Relaxed point defects in CsNbN2 (Pbca)

Each is one defect in a periodic cell, named by the atoms that it adds and removes. Nearby atoms may have rearranged, and its site needn't be the most stable one. Unless it was free, the lattice is the bulk crystal's, which may come from another functional.

One N vacancy (Cs32N63Nb32, charge +1), relaxed in r2SCAN:
127
Lattice="12.3819 0 0 0 12.4651 0 0 0 17.5391" pbc="T T T"
N 2.77 2.791 0.222
N 6.578 9.05 0.308
N 0.451 9.17 0.296
N 8.955 3.079 0.415
Cs 7.737 0.035 1.042
Nb 4.518 3.001 1.047
Cs 1.477 6.213 1.017
Nb 10.757 3.111 1.141
Nb 4.806 9.273 1.067
Nb 11.099 9.264 1.142
Cs 1.573 12.42 1.076
Cs 7.752 6.208 1.212
N 4.318 7.591 1.924
N 4.966 1.364 2
N 11.136 1.421 2.003
N 4.491 4.476 2.32
N 10.957 7.653 2.253
N 11.042 10.782 2.349
N 4.845 10.68 2.418
N 10.957 4.526 2.508
Nb 4.518 6.181 3.234
Cs 7.974 9.357 3.23
Cs 1.459 3.037 3.277
Cs 7.527 3.052 3.322
Cs 1.791 9.351 3.319
Nb 4.646 12.41 3.294
Nb 10.829 12.464 3.291
Nb 10.948 6.18 3.467
N 2.839 0.1 4.01
N 9.021 0.101 4.017
N 6.219 6.368 4.189
N 2.945 6.277 4.414
N 9.444 6.312 4.649
N 12.122 0.133 4.744
N 5.925 0.112 4.754
Nb 1.315 6.182 5.43
Cs 10.62 3.024 5.51
Cs 4.465 3.063 5.498
Nb 7.658 6.18 5.489
Cs 4.884 9.301 5.476
Cs 10.977 9.431 5.482
Nb 7.729 12.413 5.471
Nb 1.544 12.457 5.464
N 7.921 10.682 6.341
N 1.17 4.53 6.373
N 7.506 4.461 6.372
N 1.744 10.768 6.409
N 1.151 7.668 6.622
N 1.871 1.446 6.715
N 8.045 1.364 6.77
N 7.444 7.576 6.81
Cs 4.548 6.191 7.615
Nb 1.671 9.279 7.647
Nb 7.591 3.021 7.685
Nb 1.373 3.058 7.677
Cs 10.731 6.218 7.736
Nb 7.871 9.265 7.682
Cs 4.633 12.422 7.687
Cs 10.819 12.453 7.714
N 5.838 2.817 8.499
N 12.048 2.774 8.545
N 3.409 9.041 8.477
N 9.618 9.081 8.505
N 2.747 3.449 8.99
N 8.94 3.399 9.042
N 0.339 9.615 9.021
N 6.517 9.628 9.034
Cs 1.571 0.02 9.843
Cs 7.725 0.019 9.882
Nb 4.488 3.189 9.853
Nb 10.683 3.185 9.886
Cs 7.652 6.244 9.863
Cs 1.498 6.295 9.854
Nb 4.769 9.415 9.855
Nb 10.975 9.426 9.863
N 4.948 4.835 10.77
N 11.147 4.844 10.79
N 4.365 11.061 10.802
N 10.523 11.089 10.753
N 4.43 1.742 11.152
N 10.585 1.761 11.202
N 4.837 7.97 11.151
N 11.038 7.984 11.171
Cs 1.354 3.161 12.03
Cs 7.958 9.383 12.043
Nb 4.663 0.044 12.085
Nb 10.843 0.031 12.057
Cs 7.543 3.136 12.075
Nb 4.615 6.261 12.055
Nb 10.819 6.272 12.075
Cs 1.762 9.391 12.06
N 0.277 12.348 12.739
N 2.808 6.119 12.766
N 9.003 6.136 12.766
N 6.436 12.4 12.899
N 5.901 6.115 13.508
N 12.099 6.131 13.54
N 9.578 12.296 13.517
N 3.353 12.371 13.505
Nb 1.545 0.051 14.204
Cs 10.655 3.129 14.242
Cs 4.46 3.162 14.249
Nb 1.534 6.274 14.233
Nb 7.709 6.267 14.215
Cs 4.892 9.366 14.239
Nb 7.811 0.021 14.297
Cs 11.044 9.384 14.265
N 1.318 1.771 15.086
N 1.751 7.985 15.139
N 7.902 7.974 15.125
N 7.753 1.709 15.263
N 8.038 4.845 15.501
N 1.87 4.853 15.523
N 1.242 11.091 15.493
N 7.567 11.068 15.609
Cs 4.67 0.034 16.38
Nb 1.412 3.187 16.414
Cs 10.766 6.252 16.43
Nb 1.752 9.46 16.412
Cs 10.871 0.002 16.495
Nb 7.656 3.222 16.486
Cs 4.659 6.236 16.465
Nb 7.929 9.367 16.479
N 5.86 3.334 17.216
N 3.527 9.675 17.19
N 12.047 3.389 17.252
N 9.679 9.37 17.351

One N vacancy (Cs32N63Nb32, charge +2, atomic moments summing to 0.5 μB), relaxed in r2SCAN:
127
Lattice="12.3819 0 0 0 12.4651 0 0 0 17.5391" pbc="T T T"
N 2.765 2.806 0.227
N 6.569 9.052 0.309
N 0.436 9.161 0.297
N 8.955 3.063 0.407
Cs 7.735 0.026 1.043
Nb 4.517 3.004 1.042
Cs 1.503 6.215 0.966
Cs 1.576 12.428 1.041
Nb 10.745 3.102 1.13
Nb 4.801 9.273 1.068
Nb 11.082 9.268 1.127
Cs 7.719 6.195 1.168
N 4.312 7.587 1.933
N 4.956 1.367 1.998
N 11.14 1.426 2.007
N 10.913 7.63 2.233
N 4.498 4.483 2.322
N 11.041 10.774 2.345
N 4.83 10.681 2.417
N 10.908 4.54 2.508
Nb 4.531 6.182 3.234
Cs 7.969 9.354 3.231
Cs 1.472 2.997 3.254
Cs 7.518 3.042 3.313
Cs 1.807 9.391 3.298
Nb 4.642 12.412 3.292
Nb 10.83 12.459 3.286
Nb 10.915 6.183 3.445
N 2.832 0.102 4.01
N 9.03 0.1 4.024
N 6.225 6.376 4.186
N 2.963 6.277 4.451
N 9.439 6.325 4.626
N 5.929 0.111 4.746
N 12.12 0.127 4.742
Nb 1.348 6.189 5.445
Cs 10.606 2.994 5.522
Cs 4.467 3.065 5.508
Nb 7.651 6.179 5.493
Cs 4.891 9.309 5.48
Cs 10.97 9.468 5.508
Nb 7.73 12.411 5.472
Nb 1.542 12.458 5.465
N 7.923 10.677 6.342
N 7.509 4.46 6.363
N 1.195 4.553 6.377
N 1.738 10.764 6.404
N 1.196 7.644 6.643
N 1.864 1.449 6.715
N 8.046 1.363 6.77
N 7.452 7.566 6.814
Nb 7.595 3.021 7.685
Nb 1.378 3.053 7.686
Cs 4.583 6.202 7.667
Nb 1.688 9.293 7.661
Nb 7.879 9.264 7.685
Cs 4.637 12.424 7.69
Cs 10.712 6.208 7.769
Cs 10.821 12.462 7.75
N 5.845 2.823 8.5
N 12.053 2.781 8.543
N 3.421 9.071 8.476
N 9.634 9.084 8.487
N 2.746 3.433 8.995
N 8.949 3.402 9.033
N 0.351 9.612 9.024
N 6.535 9.62 9.044
Cs 1.581 0.017 9.865
Cs 7.72 0.02 9.888
Nb 4.495 3.185 9.857
Nb 10.684 3.185 9.891
Cs 7.653 6.245 9.901
Cs 1.5 6.294 9.87
Nb 4.785 9.421 9.864
Nb 10.979 9.429 9.861
N 10.529 11.09 10.748
N 4.939 4.834 10.767
N 11.142 4.845 10.789
N 4.383 11.06 10.811
N 4.833 7.966 11.143
N 4.439 1.742 11.154
N 10.582 1.76 11.201
N 11.033 7.982 11.158
Cs 1.355 3.16 12.041
Nb 4.665 0.047 12.091
Nb 10.843 0.029 12.057
Cs 7.543 3.136 12.081
Nb 4.614 6.26 12.055
Nb 10.818 6.276 12.074
Cs 1.76 9.391 12.066
Cs 7.965 9.389 12.054
N 0.274 12.35 12.743
N 2.808 6.122 12.768
N 9.007 6.143 12.773
N 6.436 12.408 12.903
N 5.904 6.113 13.501
N 12.1 6.14 13.535
N 9.574 12.281 13.511
N 3.349 12.376 13.504
Nb 1.543 0.048 14.205
Cs 10.663 3.133 14.23
Cs 4.458 3.163 14.25
Nb 1.533 6.272 14.232
Nb 7.707 6.265 14.215
Cs 4.884 9.368 14.233
Nb 7.811 0.017 14.293
Cs 11.047 9.384 14.259
N 1.316 1.762 15.098
N 1.753 7.976 15.15
N 7.892 7.969 15.135
N 7.759 1.706 15.259
N 1.86 4.849 15.522
N 8.034 4.837 15.497
N 1.243 11.083 15.49
N 7.553 11.062 15.602
Cs 4.677 0.031 16.379
Nb 1.407 3.184 16.414
Cs 4.664 6.241 16.435
Cs 10.762 6.253 16.41
Nb 1.744 9.455 16.411
Cs 10.865 0.011 16.474
Nb 7.651 3.214 16.476
Nb 7.917 9.37 16.475
N 5.858 3.33 17.212
N 3.513 9.669 17.2
N 12.04 3.391 17.258
N 9.676 9.385 17.341

One Cs vacancy (Cs31N64Nb32, charge -1), loosely relaxed in r2SCAN:
127
Lattice="12.3819 0 0 0 12.4651 0 0 0 17.5391" pbc="T T T"
N 2.857 2.882 0.127
N 9.005 2.815 0.201
N 0.394 8.985 0.277
N 6.587 9.024 0.279
Nb 11.002 9.262 1.037
Cs 7.722 0.016 1.073
Nb 4.547 3.05 1.069
Nb 10.704 3.059 1.114
Cs 7.695 6.156 1.093
Nb 4.821 9.281 1.061
Cs 1.505 0.269 1.244
Cs 1.503 5.873 1.35
N 4.931 1.413 2.048
N 4.297 7.664 1.99
N 10.476 7.668 2.01
N 11.06 1.437 2.107
N 4.558 4.556 2.294
N 10.546 4.553 2.35
N 11.032 10.748 2.285
N 4.914 10.734 2.35
Cs 1.75 9.319 3.199
Nb 4.627 6.24 3.264
Nb 10.755 6.245 3.299
Cs 7.961 9.322 3.269
Nb 4.658 12.409 3.3
Nb 10.809 12.386 3.297
Cs 7.589 3.06 3.402
N 9.005 12.459 4.016
N 0.127 6.381 4.132
N 6.381 6.447 4.07
N 2.867 12.463 4.052
N 3.266 6.319 4.655
N 9.451 6.43 4.722
N 12.114 12.422 4.744
N 5.932 0.084 4.76
Cs 4.139 3.067 5.207
Cs 11.064 3.066 5.19
Nb 1.509 6.199 5.486
Nb 7.681 6.232 5.497
Cs 4.838 9.312 5.478
Cs 11.081 9.31 5.5
Nb 1.536 12.399 5.47
Nb 7.729 12.403 5.481
N 7.507 4.496 6.361
N 1.773 10.736 6.45
N 7.905 10.706 6.412
N 1.36 4.535 6.484
N 1.788 1.399 6.731
N 8.061 1.393 6.731
N 1.274 7.64 6.772
N 7.372 7.614 6.83
Cs 4.621 0.027 7.647
Cs 10.805 0.043 7.65
Nb 7.593 3.041 7.647
Cs 4.596 6.109 7.616
Cs 10.793 6.126 7.613
Nb 1.39 3.028 7.717
Nb 1.747 9.265 7.714
Nb 7.903 9.261 7.712
N 9.701 9.049 8.442
N 5.854 2.834 8.508
N 3.524 9.039 8.49
N 12.033 2.828 8.558
N 8.929 3.386 9.039
N 2.744 3.318 9.088
N 0.418 9.588 9.111
N 6.62 9.632 9.136
Cs 1.502 6.24 9.823
Cs 7.69 6.247 9.839
Nb 11.004 9.429 9.847
Cs 1.548 0.011 9.851
Cs 7.731 0.048 9.856
Nb 4.515 3.184 9.883
Nb 10.665 3.195 9.896
Nb 4.834 9.427 9.885
N 10.533 11.111 10.715
N 4.939 4.865 10.773
N 11.122 4.863 10.79
N 4.333 11.096 10.757
N 4.502 1.767 11.223
N 10.606 1.771 11.23
N 4.864 8.005 11.222
N 10.99 8.012 11.184
Nb 4.658 0.025 12.078
Nb 10.836 0.022 12.061
Cs 1.349 3.154 12.051
Cs 7.527 3.161 12.061
Nb 4.619 6.274 12.079
Nb 10.788 6.292 12.069
Cs 1.785 9.383 12.052
Cs 7.99 9.385 12.059
N 2.791 6.14 12.745
N 8.971 6.139 12.757
N 0.262 12.316 12.779
N 6.456 12.307 12.804
N 12.071 6.175 13.532
N 3.353 12.333 13.519
N 9.556 12.266 13.512
N 5.88 6.084 13.558
Nb 1.545 0.028 14.236
Nb 7.759 0.023 14.242
Nb 1.512 6.313 14.209
Nb 7.704 6.281 14.232
Cs 4.445 3.146 14.287
Cs 10.648 3.16 14.253
Cs 4.875 9.378 14.265
Cs 11.074 9.375 14.265
N 1.337 1.773 15.071
N 7.602 1.785 15.053
N 1.76 8.031 15.088
N 7.898 8.025 15.074
N 1.802 4.881 15.491
N 8.089 4.885 15.53
N 1.231 11.109 15.575
N 7.416 11.12 15.588
Nb 1.422 3.204 16.393
Nb 7.649 3.196 16.399
Nb 1.713 9.432 16.449
Nb 7.896 9.428 16.427
Cs 4.596 0.02 16.474
Cs 10.854 0.032 16.482
Cs 4.529 6.239 16.503
Cs 10.869 6.236 16.506
N 3.493 9.638 17.214
N 9.687 9.595 17.173
N 5.914 3.341 17.251
N 12.096 3.345 17.312

One Nb vacancy (Cs32N64Nb31, charge -5), loosely relaxed in r2SCAN:
127
Lattice="12.3819 0 0 0 12.4651 0 0 0 17.5391" pbc="T T T"
N 2.785 2.771 0.194
N 0.387 8.976 0.199
N 8.941 2.97 0.321
N 6.645 8.942 0.351
Nb 10.982 9.24 0.983
Cs 1.473 0.029 1.067
Cs 7.7 0.059 1.066
Nb 4.511 3.06 1.067
Nb 10.72 3.08 1.141
Cs 1.581 6.18 1.09
Nb 4.865 9.263 1.11
Cs 7.725 6.113 1.177
N 10.38 7.62 1.859
N 5.029 1.426 1.967
N 11.116 1.407 2.024
N 4.353 7.663 2.056
N 11.024 10.71 2.24
N 4.333 4.507 2.346
N 10.807 4.541 2.408
N 4.985 10.743 2.353
Cs 1.788 9.372 3.162
Nb 4.663 0 3.268
Cs 1.391 3.065 3.311
Nb 4.627 6.186 3.334
Nb 10.842 6.315 3.255
Cs 7.98 9.31 3.291
Nb 10.757 12.378 3.252
Cs 7.513 3.061 3.543
N 2.837 0.044 3.813
N 0.204 6.78 3.88
N 8.914 12.415 3.9
N 6.455 6.266 4.004
N 9.53 6.491 4.695
N 11.978 12.387 4.703
N 5.875 0.147 4.794
N 3.399 6.425 4.768
Nb 1.51 12.238 5.329
Nb 1.478 6.378 5.398
Cs 4.805 9.349 5.445
Nb 7.713 12.429 5.439
Nb 7.75 6.24 5.46
Cs 11.09 9.33 5.492
Cs 11.268 2.898 5.947
N 1.172 4.712 6.014
Cs 3.766 3.135 6.077
N 1.816 10.483 6.235
N 7.643 4.574 6.418
N 7.908 10.743 6.397
N 1.743 1.085 6.531
N 8.185 1.405 6.633
N 7.366 7.67 6.734
N 1.153 7.565 6.97
Nb 7.639 3.017 7.626
Cs 10.719 6.165 7.634
Cs 4.567 12.438 7.634
Cs 4.677 6.335 7.727
Nb 1.674 9.258 7.713
Nb 7.874 9.285 7.682
Cs 10.788 12.366 7.714
N 5.907 2.714 8.386
N 9.637 9.042 8.468
N 3.454 9.104 8.548
N 11.839 2.637 8.922
N 0.289 9.839 9.004
N 8.832 3.353 9.103
N 6.561 9.627 9.08
N 3.052 3.077 9.239
Cs 1.374 5.369 9.189
Cs 1.494 0.482 9.507
Nb 10.972 9.484 9.84
Cs 7.654 0.088 9.871
Nb 4.71 3.155 9.925
Cs 7.775 6.229 9.872
Nb 4.793 9.49 9.893
Nb 10.55 3.122 10.084
N 5.029 5.02 10.654
N 4.376 11.198 10.727
N 10.392 11.104 10.773
N 11.13 4.885 10.874
N 11.098 8.049 11.154
N 4.817 8.099 11.267
N 4.794 1.819 11.436
N 10.384 1.72 11.539
Cs 1.74 9.392 11.827
Cs 1.388 3.13 12.035
Nb 4.626 6.3 12.006
Cs 7.983 9.385 12.029
Nb 4.705 0.052 12.129
Nb 10.886 6.336 12.073
Cs 7.545 3.175 12.167
Nb 10.757 12.424 12.168
N 2.833 6.001 12.762
N 9.047 6.243 12.786
N 0.227 12.263 12.824
N 6.473 12.177 12.927
N 5.945 6.088 13.466
N 3.338 12.398 13.536
N 12.137 6.182 13.583
N 9.541 12.068 13.682
Nb 1.533 0.047 14.232
Cs 10.677 3.196 14.248
Nb 1.585 6.291 14.215
Nb 7.726 6.299 14.198
Cs 4.856 9.411 14.19
Cs 4.408 3.202 14.3
Cs 11.137 9.348 14.257
Nb 7.753 12.419 14.351
N 1.874 8.047 15.04
N 1.298 1.807 15.067
N 7.836 8.039 15.084
N 7.632 1.737 15.184
N 8.076 4.857 15.483
N 1.864 4.906 15.573
N 1.297 11.137 15.608
N 7.294 11.111 15.722
Nb 1.414 3.206 16.416
Nb 7.623 3.229 16.446
Cs 4.693 6.332 16.439
Nb 1.756 9.423 16.417
Cs 4.577 0.023 16.469
Cs 10.838 0.051 16.477
Cs 10.806 6.212 16.463
Nb 7.879 9.413 16.459
N 9.712 9.629 17.092
N 5.851 3.463 17.231
N 12.06 3.364 17.276
N 3.505 9.601 17.264

One Nb vacancy (Cs32N64Nb31, charge -4, atomic moments summing to 0.6 μB), loosely relaxed in r2SCAN:
127
Lattice="12.3819 0 0 0 12.4651 0 0 0 17.5391" pbc="T T T"
N 2.787 2.772 0.198
N 0.384 8.983 0.199
N 8.944 2.97 0.321
N 6.637 8.952 0.353
Nb 10.983 9.238 0.985
Cs 1.477 0.023 1.061
Cs 7.698 0.058 1.066
Nb 4.512 3.061 1.069
Nb 10.717 3.075 1.147
Cs 1.587 6.191 1.075
Nb 4.859 9.27 1.112
Cs 7.729 6.119 1.168
N 10.396 7.61 1.861
N 5.026 1.429 1.977
N 11.11 1.398 2.03
N 4.347 7.669 2.061
N 4.339 4.514 2.343
N 11.031 10.705 2.25
N 10.793 4.525 2.427
N 4.973 10.75 2.357
Cs 1.784 9.36 3.154
Nb 4.657 0.003 3.272
Cs 1.386 3.073 3.268
Nb 4.628 6.19 3.326
Nb 10.842 6.303 3.254
Cs 7.982 9.311 3.277
Nb 10.763 12.371 3.256
Cs 7.523 3.064 3.512
N 2.829 0.058 3.828
N 0.214 6.742 3.879
N 8.919 12.406 3.908
N 6.458 6.279 3.995
N 9.53 6.492 4.695
N 11.987 12.397 4.714
N 5.876 0.147 4.794
N 3.4 6.414 4.768
Nb 1.514 12.25 5.34
Nb 7.749 6.243 5.447
Nb 1.488 6.366 5.391
Cs 4.815 9.34 5.426
Nb 7.71 12.426 5.436
Cs 11.071 9.319 5.487
Cs 11.242 2.917 5.9
Cs 3.807 3.118 6.03
N 1.197 4.701 6.045
N 1.827 10.507 6.253
N 7.636 4.563 6.395
N 7.899 10.751 6.41
N 1.76 1.094 6.557
N 8.184 1.416 6.624
N 7.371 7.669 6.724
N 1.158 7.585 6.928
Nb 7.651 3.023 7.601
Cs 10.708 6.159 7.643
Cs 4.571 12.422 7.632
Cs 4.684 6.34 7.712
Nb 1.676 9.263 7.724
Nb 7.871 9.282 7.682
Cs 10.784 12.373 7.706
N 5.933 2.722 8.435
N 9.636 9.043 8.468
N 3.446 9.103 8.557
N 11.855 2.675 8.901
N 0.294 9.833 9.004
N 8.866 3.363 9.057
N 6.556 9.606 9.084
N 3.046 3.064 9.189
Cs 1.373 5.387 9.212
Cs 1.481 0.456 9.554
Nb 10.968 9.48 9.843
Cs 7.656 0.075 9.867
Nb 4.702 3.155 9.926
Cs 7.754 6.245 9.889
Nb 4.792 9.484 9.906
Nb 10.558 3.132 10.078
N 4.998 5.013 10.641
N 4.385 11.199 10.728
N 10.396 11.102 10.769
N 11.13 4.878 10.882
N 11.09 8.044 11.151
N 4.81 8.096 11.278
N 4.774 1.833 11.433
N 10.398 1.722 11.51
Cs 1.734 9.382 11.849
Nb 4.617 6.294 12.009
Cs 7.979 9.391 12.05
Nb 4.702 0.06 12.13
Cs 1.388 3.138 12.06
Nb 10.883 6.335 12.08
Cs 7.548 3.168 12.188
Nb 10.762 12.425 12.162
N 2.83 5.998 12.765
N 9.046 6.242 12.79
N 0.228 12.271 12.817
N 6.468 12.197 12.926
N 5.944 6.073 13.453
N 3.337 12.404 13.532
N 12.134 6.188 13.585
N 9.541 12.081 13.669
Nb 1.532 0.048 14.231
Nb 1.582 6.29 14.221
Nb 7.72 6.297 14.2
Cs 4.852 9.417 14.2
Cs 4.411 3.203 14.322
Cs 10.674 3.186 14.259
Cs 11.134 9.351 14.266
Nb 7.754 12.424 14.349
N 1.293 1.803 15.072
N 1.877 8.04 15.05
N 7.82 8.033 15.09
N 7.64 1.739 15.184
N 8.069 4.856 15.483
N 1.857 4.9 15.572
N 1.297 11.132 15.599
N 7.302 11.112 15.716
Nb 1.412 3.202 16.422
Nb 7.624 3.227 16.448
Cs 4.695 6.333 16.444
Nb 1.755 9.424 16.418
Cs 4.581 0.027 16.471
Cs 10.838 0.046 16.483
Cs 10.803 6.207 16.463
Nb 7.875 9.412 16.461
N 9.706 9.62 17.101
N 5.852 3.455 17.234
N 12.064 3.363 17.291
N 3.501 9.607 17.268

One interstitial N atom (Cs32N65Nb32, charge +1), loosely relaxed in r2SCAN:
129
Lattice="12.3819 0 0 0 12.4651 0 0 0 17.5391" pbc="T T T"
N 0.353 9.107 0.225
N 2.686 2.71 0.285
N 8.872 2.912 0.31
N 6.53 8.993 0.288
Nb 4.447 2.969 0.941
Cs 1.541 6.317 1.047
Cs 7.718 0.011 1.051
Nb 10.653 3.064 1.08
Cs 7.864 6.221 1.071
Nb 4.787 9.33 1.084
Nb 10.998 9.278 1.086
Cs 1.51 12.377 1.098
N 4.75 5.011 1.671
N 11.095 1.398 1.975
N 10.602 7.616 2.022
N 5.03 1.514 2.057
N 4.871 10.889 2.231
N 4.231 7.863 2.253
N 10.644 4.486 2.412
N 11.042 10.732 2.382
N 4.28 4.352 2.652
Cs 7.963 9.351 3.238
Nb 4.653 0.035 3.284
Cs 1.265 3.045 3.286
Cs 7.596 3.032 3.326
Nb 10.884 6.192 3.315
Cs 1.706 9.331 3.341
Nb 10.817 12.443 3.281
Nb 4.703 6.376 3.384
N 2.848 0.142 4.002
N 9.019 0.1 4.023
N 0.318 6.299 4.005
N 6.483 6.487 4.026
N 12.131 0.156 4.707
N 5.926 0.078 4.751
N 3.409 6.347 4.825
N 9.587 6.354 4.769
Nb 1.544 12.447 5.448
Cs 10.633 3.09 5.527
Nb 1.572 6.188 5.493
Nb 7.793 6.207 5.494
Cs 11.034 9.326 5.478
Cs 4.872 9.427 5.489
Nb 7.731 12.4 5.475
Cs 4.391 3.095 5.56
N 7.557 4.45 6.277
N 1.723 10.724 6.333
N 7.932 10.674 6.35
N 1.334 4.489 6.402
N 1.241 7.627 6.749
N 1.853 1.388 6.755
N 8.031 1.357 6.771
N 7.488 7.555 6.837
Nb 7.589 3.04 7.639
Cs 4.636 0.003 7.699
Nb 1.384 3.026 7.694
Cs 10.871 6.22 7.715
Cs 4.695 6.261 7.706
Nb 1.711 9.289 7.651
Nb 7.912 9.259 7.695
Cs 10.84 12.43 7.667
N 5.826 2.882 8.438
N 3.483 9.128 8.44
N 12.023 2.79 8.525
N 9.672 9.081 8.488
N 8.925 3.408 9.01
N 0.393 9.623 9.045
N 2.729 3.368 9.061
N 6.58 9.616 9.068
Nb 4.509 3.216 9.838
Nb 4.797 9.454 9.846
Cs 1.554 0.015 9.859
Cs 7.748 0.042 9.859
Nb 10.66 3.184 9.866
Cs 7.764 6.247 9.89
Cs 1.58 6.276 9.857
Nb 11.019 9.428 9.858
N 4.954 4.886 10.721
N 11.129 4.858 10.743
N 10.566 11.107 10.719
N 4.357 11.115 10.756
N 4.542 1.784 11.156
N 10.557 1.769 11.207
N 4.767 8.017 11.157
N 11.07 8 11.187
Nb 10.832 0.03 12.049
Cs 1.319 3.169 12.006
Nb 4.643 6.285 12.035
Cs 7.994 9.386 12.035
Nb 4.672 0.066 12.053
Cs 7.513 3.152 12.064
Nb 10.865 6.267 12.059
Cs 1.767 9.399 12.058
N 2.876 6.074 12.828
N 9.083 6.125 12.823
N 6.45 12.344 12.831
N 0.259 12.374 12.764
N 5.981 6.149 13.439
N 12.171 6.052 13.491
N 9.556 12.195 13.49
N 3.338 12.43 13.471
Nb 1.544 0.085 14.206
Cs 10.625 3.149 14.208
Cs 4.393 3.18 14.195
Nb 1.564 6.258 14.248
Nb 7.75 6.287 14.228
Cs 4.872 9.414 14.179
Nb 7.786 12.464 14.242
Cs 11.039 9.375 14.261
N 1.302 1.823 15.074
N 7.76 1.759 15.074
N 1.71 8.017 15.072
N 7.919 8.012 15.114
N 7.982 4.87 15.55
N 1.283 11.128 15.513
N 1.883 4.887 15.613
N 7.411 11.101 15.589
Cs 10.835 0.022 16.443
Nb 1.361 3.202 16.425
Nb 7.594 3.165 16.393
Cs 4.722 6.327 16.353
Cs 10.852 6.263 16.39
Nb 1.703 9.444 16.394
Cs 4.627 12.44 16.382
Nb 7.866 9.418 16.456
N 5.746 3.135 17.052
N 11.993 3.415 17.233
N 3.467 9.566 17.212
N 9.618 9.59 17.283

One interstitial N atom (Cs32N65Nb32, charge +3), loosely relaxed in r2SCAN:
129
Lattice="12.3819 0 0 0 12.4651 0 0 0 17.5391" pbc="T T T"
N 2.712 2.776 0.241
N 6.519 9.098 0.2
N 0.288 9.198 0.345
N 8.777 2.53 0.365
N 11.978 4.564 0.898
Cs 1.881 6.502 1.046
Nb 10.483 2.733 1.051
Nb 4.472 3.086 1.081
Cs 7.681 6.253 1.08
Nb 4.822 9.3 1.123
Nb 10.909 9.294 1.14
Cs 1.556 12.414 1.116
Cs 7.689 12.219 1.177
N 11.05 4.526 1.904
N 11.117 1.263 1.955
N 4.953 1.483 2.047
N 10.425 7.599 2.014
N 4.524 7.701 2.18
N 4.353 4.543 2.344
N 4.877 10.821 2.333
N 10.876 10.621 2.556
Nb 10.957 6.232 3.224
Nb 4.643 0.02 3.307
Cs 1.458 3.077 3.348
Cs 1.761 9.396 3.332
Cs 7.397 3.003 3.36
Nb 4.684 6.176 3.369
Cs 7.873 9.198 3.392
Nb 10.79 12.35 3.392
N 0.316 6.507 3.935
N 2.833 0.112 4.017
N 9.044 0.205 4.108
N 6.493 6.139 4.064
N 9.643 5.983 4.582
N 12.125 0.041 4.766
N 5.933 0.148 4.759
N 3.391 6.341 4.816
Nb 7.846 6.044 5.45
Nb 1.564 6.239 5.469
Cs 4.808 9.354 5.531
Nb 1.571 12.421 5.491
Nb 7.71 12.406 5.527
Cs 10.618 3.008 5.576
Cs 4.459 3.115 5.591
Cs 11.048 9.278 5.562
N 1.273 4.508 6.291
N 7.926 10.641 6.295
N 7.627 4.384 6.393
N 1.836 10.74 6.425
N 1.86 1.426 6.719
N 7.65 7.532 6.674
N 1.225 7.632 6.756
N 8.001 1.274 6.9
Nb 1.38 3.078 7.625
Nb 7.915 9.218 7.627
Cs 4.631 0.001 7.75
Cs 4.745 6.247 7.697
Cs 10.871 6.189 7.712
Nb 1.701 9.275 7.712
Cs 10.831 12.407 7.725
Nb 7.6 2.977 7.75
N 12.01 2.847 8.426
N 5.83 2.882 8.533
N 9.633 9.111 8.518
N 3.4 8.984 8.59
N 6.499 9.529 8.93
N 2.728 3.455 8.983
N 0.339 9.658 9.046
N 8.928 3.326 9.125
Cs 1.511 0.096 9.872
Nb 4.448 3.225 9.862
Nb 10.726 3.182 9.854
Cs 7.791 6.241 9.885
Cs 1.614 6.275 9.879
Nb 4.807 9.404 9.874
Nb 10.981 9.43 9.89
Cs 7.757 12.377 9.88
N 11.179 4.855 10.733
N 4.879 4.87 10.805
N 4.365 11.089 10.755
N 10.517 11.061 10.84
N 4.357 1.758 11.144
N 10.812 1.749 11.168
N 4.962 8.013 11.228
N 11.039 7.973 11.185
Nb 4.607 0.057 12.041
Cs 7.514 3.123 11.981
Cs 1.776 9.415 11.991
Nb 10.849 0.045 12.089
Cs 1.354 3.202 12.066
Nb 10.882 6.241 12.053
Nb 4.708 6.302 12.103
Cs 7.901 9.337 12.092
N 6.415 12.398 12.757
N 9.113 6.037 12.853
N 2.921 6.277 12.896
N 0.222 12.262 12.911
N 9.493 0.026 13.489
N 6.031 6.039 13.513
N 12.213 6.038 13.469
N 3.315 12.388 13.515
Cs 11.073 9.435 14.094
Nb 7.689 0.071 14.2
Cs 4.479 3.145 14.181
Cs 10.591 3.168 14.166
Nb 1.547 0.079 14.282
Nb 7.809 6.199 14.275
Nb 1.571 6.317 14.265
Cs 4.787 9.446 14.258
N 7.397 1.781 15.123
N 1.247 1.864 15.137
N 8.002 7.929 15.154
N 1.564 8.028 15.183
N 7.446 11.053 15.44
N 8.14 4.789 15.619
N 1.963 4.891 15.595
N 1.316 11.176 15.635
Cs 10.843 6.546 16.313
Cs 10.797 12.336 16.329
Nb 7.52 3.155 16.447
Nb 1.472 3.257 16.417
Cs 4.751 6.327 16.359
Nb 7.888 9.422 16.396
Cs 4.659 0.009 16.497
Nb 1.639 9.465 16.496
N 5.787 3.469 17.229
N 9.615 9.658 17.285
N 3.382 9.485 17.354
N 12.002 3.619 17.489
